Relaxed structures: P63mc BeO(10-10) on I4/mmm Sm2O2Te(103)

6 cells of BeO(10-10) on 2 of Sm2O2Te(103), with [1-210] along [010]; the film is strained by +3.3% and −4.4% in the plane and +0.4% along its normal. The learned potential PET-MAD placed the film on the substrate, for up to three pairs of terminations. DFT then relaxed up to 6 Å on each side of the interface, with the rest of the substrate held and the rest of the film rigid, and the same atoms of each slab alone.

The interface (84 Be, 112 O, 28 Sm and 14 Te atoms), relaxed in r2SCAN+rVV10:
238
Lattice="-7.9828 0 0 -1.9957 -8.7185 0 0 0 48" pbc="T T F"
O -7.981 -4.772 6.653
O -3.99 -4.772 6.653
Sm -5.989 -4.023 7.349
Sm -1.997 -4.023 7.349
Te -7.994 -0.92 7.257
Te -4.002 -0.92 7.257
Sm -7.984 -6.894 7.375
Sm -3.993 -6.894 7.375
O -5.987 -6.101 8.017
O -1.995 -6.101 8.017
O -7.983 -7.368 9.485
O -3.991 -7.368 9.485
Sm -5.99 -0.842 10.007
Sm -1.998 -0.842 10.007
Te -7.977 -3.718 10.051
Te -3.985 -3.718 10.051
Sm -5.989 -6.646 10.209
Sm -1.997 -6.646 10.209
O -7.983 -0.051 10.8
O -3.991 -0.051 10.8
O -5.987 -1.429 12.152
O -1.996 -1.429 12.152
Sm -5.987 -3.625 12.822
Sm -1.996 -3.625 12.822
Te -7.983 -6.473 12.877
Te -3.991 -6.473 12.877
Sm -7.983 -0.603 12.932
Sm -3.991 -0.603 12.932
O -7.983 -2.799 13.602
O -3.991 -2.799 13.602
O -5.987 -4.17 15.053
O -1.996 -4.17 15.053
Sm -5.987 -6.367 15.723
Sm -1.996 -6.367 15.723
Sm -7.983 -3.344 15.834
Sm -3.991 -3.344 15.834
Te -5.987 -0.496 15.778
Te -1.996 -0.496 15.778
O -7.983 -5.54 16.504
O -3.991 -5.54 16.504
O -5.987 -6.911 17.955
O -1.996 -6.911 17.955
Sm -7.983 -0.389 18.625
Sm -3.991 -0.389 18.625
Sm -7.983 -6.084 18.735
Sm -3.991 -6.084 18.735
Te -5.987 -3.237 18.68
Te -1.996 -3.237 18.68
O -7.983 -8.281 19.405
O -3.991 -8.281 19.405
O -3.991 -0.952 20.829
O -7.987 -0.948 20.828
Sm -3.988 -3.153 21.53
Sm -7.996 -3.149 21.502
Sm -5.986 -0.117 21.618
Sm -2.001 -0.112 21.628
Te -5.997 -5.979 21.674
Te -1.995 -5.973 21.655
O -5.997 -2.321 22.23
O -1.994 -2.316 22.261
O -7.99 -3.722 23.785
O -3.998 -3.684 23.788
Te -0.005 -0.019 24.333
Te -3.994 -0.043 24.357
Sm -7.987 -5.859 24.547
Sm -6.005 -2.757 24.466
Sm -1.986 -2.737 24.516
Sm -4.001 -5.875 24.62
O -5.931 -4.894 25.354
O -2.078 -4.877 25.36
O -7.842 -6.952 26.822
Be -5.482 -4.314 26.842
O -5.522 -2.676 26.828
O -2.817 -2.699 26.82
Be -2.388 -8.528 26.93
O -5.145 -7.002 26.925
Be -2.595 -4.327 26.853
O -8.165 -2.691 26.853
Be -7.693 -8.498 27.025
Be -5.073 -8.54 26.963
O -2.541 -6.996 26.974
Be -8.033 -4.136 27.303
O -4.013 -4.827 27.544
Be -4.191 -2.153 27.537
Be -9.211 -6.463 27.638
Be -6.506 -6.455 27.606
Be -6.849 -2.093 27.574
Be -1.553 -2.117 27.59
O -4.371 -0.458 27.637
O -1.705 -0.474 27.583
O -7.002 -0.442 27.611
Be -3.863 -6.474 27.668
O -6.703 -4.819 27.755
O -1.33 -4.829 27.77
Be -9.031 -8.633 29.22
Be -6.369 -8.641 29.222
Be -3.712 -8.636 29.201
O -9.155 -7.005 29.215
O -6.511 -7.005 29.198
O -3.852 -7.002 29.233
Be -4.042 -4.277 29.157
O -6.842 -2.626 29.186
O -4.177 -2.646 29.159
O -1.521 -2.63 29.196
Be -6.68 -4.268 29.278
Be -1.397 -4.269 29.283
Be -7.857 -6.466 29.989
Be -5.203 -6.468 29.988
Be -2.541 -6.468 29.991
O -8.003 -4.813 30.029
O -5.331 -4.817 29.995
O -2.701 -4.819 30
Be -8.197 -2.098 29.979
Be -5.527 -2.105 29.967
Be -2.883 -2.108 29.97
O -5.68 -0.462 29.993
O -3.018 -0.462 29.985
O -0.36 -0.457 29.981
Be -7.698 -8.642 31.547
Be -5.037 -8.642 31.547
Be -2.376 -8.642 31.547
O -7.839 -6.999 31.534
O -5.178 -6.999 31.534
O -2.517 -6.999 31.534
Be -8.031 -4.283 31.547
Be -5.37 -4.283 31.547
Be -2.709 -4.283 31.547
O -8.172 -2.64 31.534
O -5.511 -2.64 31.534
O -2.85 -2.64 31.534
Be -9.195 -6.463 32.324
Be -6.534 -6.463 32.324
Be -3.873 -6.463 32.324
O -6.675 -4.82 32.337
O -4.014 -4.82 32.337
O -1.353 -4.82 32.337
Be -6.867 -2.104 32.324
Be -4.206 -2.104 32.324
Be -1.545 -2.104 32.324
O -7.007 -0.461 32.337
O -4.347 -0.461 32.337
O -1.686 -0.461 32.337
Be -9.029 -8.642 33.886
Be -6.368 -8.642 33.886
Be -3.707 -8.642 33.886
O -9.17 -6.999 33.873
O -6.509 -6.999 33.873
O -3.848 -6.999 33.873
Be -6.7 -4.283 33.886
Be -4.039 -4.283 33.886
Be -1.378 -4.283 33.886
O -6.841 -2.64 33.873
O -4.18 -2.64 33.873
O -1.519 -2.64 33.873
Be -7.864 -6.463 34.663
Be -5.204 -6.463 34.663
Be -2.543 -6.463 34.663
O -8.005 -4.82 34.676
O -5.344 -4.82 34.676
O -2.683 -4.82 34.676
Be -8.197 -2.104 34.663
Be -5.536 -2.104 34.663
Be -2.875 -2.104 34.663
O -5.677 -0.461 34.676
O -3.016 -0.461 34.676
O -0.355 -0.461 34.676
Be -7.698 -8.642 36.225
Be -5.037 -8.642 36.225
Be -2.376 -8.642 36.225
O -7.839 -6.999 36.212
O -5.178 -6.999 36.212
O -2.517 -6.999 36.212
Be -8.031 -4.283 36.225
Be -5.37 -4.283 36.225
Be -2.709 -4.283 36.225
O -8.172 -2.64 36.212
O -5.511 -2.64 36.212
O -2.85 -2.64 36.212
Be -9.195 -6.463 37.002
Be -6.534 -6.463 37.002
Be -3.873 -6.463 37.002
O -6.675 -4.82 37.015
O -4.014 -4.82 37.015
O -1.353 -4.82 37.015
Be -6.867 -2.104 37.002
Be -4.206 -2.104 37.002
Be -1.545 -2.104 37.002
O -7.007 -0.461 37.015
O -4.347 -0.461 37.015
O -1.686 -0.461 37.015
O -9.174 -7.004 38.55
O -6.513 -7.004 38.55
O -3.852 -7.004 38.55
O -6.846 -2.645 38.55
O -4.185 -2.645 38.55
O -1.524 -2.645 38.55
Be -9.025 -8.653 38.571
Be -6.364 -8.653 38.571
Be -3.703 -8.653 38.571
Be -6.697 -4.294 38.571
Be -4.036 -4.294 38.571
Be -1.375 -4.294 38.571
Be -7.868 -6.449 39.293
Be -5.207 -6.449 39.293
Be -2.546 -6.449 39.293
O -8.002 -4.826 39.339
O -5.341 -4.826 39.339
O -2.68 -4.826 39.339
Be -8.2 -2.09 39.293
Be -5.539 -2.09 39.293
Be -2.878 -2.09 39.293
O -5.674 -0.467 39.339
O -3.013 -0.467 39.339
O -0.352 -0.467 39.339
O -7.852 -7.005 40.907
O -5.191 -7.005 40.907
O -2.53 -7.005 40.907
O -8.185 -2.646 40.907
O -5.524 -2.646 40.907
O -2.863 -2.646 40.907
Be -7.684 -8.656 40.99
Be -5.023 -8.656 40.99
Be -2.362 -8.656 40.99
Be -8.017 -4.297 40.99
Be -5.356 -4.297 40.99
Be -2.695 -4.297 40.99
Be -9.203 -6.32 41.401
Be -6.542 -6.32 41.401
Be -3.881 -6.32 41.401
Be -6.875 -1.961 41.401
Be -4.214 -1.961 41.401
Be -1.553 -1.961 41.401
O -6.668 -4.846 41.642
O -4.008 -4.846 41.642
O -1.347 -4.846 41.642
O -7.001 -0.487 41.642
O -4.34 -0.487 41.642
O -1.679 -0.487 41.642

The strained slab of P63mc BeO(10-10) alone (84 Be and 84 O atoms), relaxed in r2SCAN+rVV10:
168
Lattice="-7.9828 0 0 -1.9957 -8.7185 0 0 0 28" pbc="T T F"
O -7.847 -6.987 6.622
O -5.186 -6.987 6.622
O -2.526 -6.987 6.622
O -8.18 -2.628 6.622
O -5.519 -2.628 6.622
O -2.858 -2.628 6.622
Be -7.72 -8.459 6.854
Be -5.059 -8.459 6.854
Be -2.398 -8.459 6.854
Be -8.053 -4.1 6.854
Be -5.392 -4.1 6.854
Be -2.731 -4.1 6.854
Be -9.196 -6.436 7.266
Be -6.535 -6.436 7.266
Be -3.874 -6.436 7.266
Be -6.867 -2.077 7.266
Be -4.206 -2.077 7.266
Be -1.545 -2.077 7.266
O -6.702 -4.783 7.351
O -4.041 -4.783 7.351
O -1.38 -4.783 7.351
O -7.035 -0.423 7.351
O -4.374 -0.423 7.351
O -1.713 -0.423 7.351
O -9.18 -6.966 8.93
O -6.519 -6.966 8.93
O -3.858 -6.966 8.93
O -6.852 -2.607 8.93
O -4.191 -2.607 8.93
O -1.53 -2.607 8.93
Be -9.045 -8.591 8.971
Be -6.384 -8.591 8.971
Be -3.723 -8.591 8.971
Be -6.717 -4.232 8.971
Be -4.056 -4.232 8.971
Be -1.395 -4.232 8.971
Be -7.874 -6.437 9.696
Be -5.213 -6.437 9.696
Be -2.552 -6.437 9.696
O -8.023 -4.784 9.718
O -5.362 -4.784 9.718
O -2.701 -4.784 9.718
Be -8.206 -2.078 9.696
Be -5.545 -2.078 9.696
Be -2.884 -2.078 9.696
O -5.694 -0.425 9.718
O -3.034 -0.425 9.718
O -0.372 -0.425 9.718
Be -7.711 -8.604 11.271
Be -5.05 -8.604 11.271
Be -2.389 -8.604 11.271
O -7.852 -6.961 11.258
O -5.191 -6.961 11.258
O -2.53 -6.961 11.258
Be -8.043 -4.245 11.271
Be -5.382 -4.245 11.271
Be -2.721 -4.245 11.271
O -8.184 -2.601 11.258
O -5.523 -2.601 11.258
O -2.862 -2.601 11.258
Be -9.207 -6.425 12.048
Be -6.546 -6.425 12.048
Be -3.886 -6.425 12.048
Be -6.879 -2.066 12.048
Be -4.218 -2.066 12.048
Be -1.557 -2.066 12.048
O -6.687 -4.782 12.061
O -4.026 -4.782 12.061
O -1.365 -4.782 12.061
O -7.02 -0.423 12.061
O -4.359 -0.423 12.061
O -1.698 -0.423 12.061
Be -9.041 -8.604 13.61
Be -6.38 -8.604 13.61
Be -3.719 -8.604 13.61
O -9.182 -6.961 13.597
O -6.521 -6.961 13.597
O -3.86 -6.961 13.597
Be -6.713 -4.245 13.61
Be -4.052 -4.245 13.61
Be -1.391 -4.245 13.61
O -6.854 -2.601 13.597
O -4.193 -2.601 13.597
O -1.532 -2.601 13.597
Be -7.877 -6.425 14.387
Be -5.216 -6.425 14.387
Be -2.555 -6.425 14.387
O -8.018 -4.782 14.4
O -5.357 -4.782 14.4
O -2.696 -4.782 14.4
Be -8.21 -2.066 14.387
Be -5.549 -2.066 14.387
Be -2.888 -2.066 14.387
O -5.689 -0.423 14.4
O -3.029 -0.423 14.4
O -0.368 -0.423 14.4
Be -7.711 -8.604 15.948
Be -5.05 -8.604 15.948
Be -2.389 -8.604 15.948
O -7.852 -6.961 15.936
O -5.191 -6.961 15.936
O -2.53 -6.961 15.936
Be -8.043 -4.245 15.948
Be -5.382 -4.245 15.948
Be -2.721 -4.245 15.948
O -8.184 -2.601 15.936
O -5.523 -2.601 15.936
O -2.862 -2.601 15.936
Be -9.207 -6.425 16.726
Be -6.547 -6.425 16.726
Be -3.886 -6.425 16.726
O -6.687 -4.782 16.739
O -4.026 -4.782 16.739
O -1.365 -4.782 16.739
Be -6.879 -2.066 16.726
Be -4.218 -2.066 16.726
Be -1.557 -2.066 16.726
O -7.02 -0.423 16.739
O -4.359 -0.423 16.739
O -1.698 -0.423 16.739
Be -9.037 -8.615 18.295
Be -6.376 -8.615 18.295
Be -3.716 -8.615 18.295
O -9.187 -6.966 18.274
O -6.526 -6.966 18.274
O -3.865 -6.966 18.274
Be -6.709 -4.256 18.295
Be -4.048 -4.256 18.295
Be -1.387 -4.256 18.295
O -6.858 -2.607 18.274
O -4.197 -2.607 18.274
O -1.536 -2.607 18.274
Be -7.88 -6.411 19.016
Be -5.219 -6.411 19.016
Be -2.558 -6.411 19.016
Be -8.213 -2.052 19.016
Be -5.552 -2.052 19.016
Be -2.891 -2.052 19.016
O -8.015 -4.788 19.063
O -5.354 -4.788 19.063
O -2.693 -4.788 19.063
O -5.686 -0.429 19.063
O -3.025 -0.429 19.063
O -0.365 -0.429 19.063
O -7.865 -6.967 20.631
O -5.204 -6.967 20.631
O -2.543 -6.967 20.631
O -8.197 -2.608 20.631
O -5.537 -2.608 20.631
O -2.876 -2.608 20.631
Be -7.697 -8.618 20.714
Be -5.036 -8.618 20.714
Be -2.375 -8.618 20.714
Be -8.029 -4.259 20.714
Be -5.369 -4.259 20.714
Be -2.708 -4.259 20.714
Be -9.216 -6.282 21.125
Be -6.555 -6.282 21.125
Be -3.894 -6.282 21.125
Be -6.887 -1.923 21.125
Be -4.227 -1.923 21.125
Be -1.566 -1.923 21.125
O -6.681 -4.808 21.366
O -4.02 -4.808 21.366
O -1.359 -4.808 21.366
O -7.013 -0.449 21.366
O -4.353 -0.449 21.366
O -1.692 -0.449 21.366
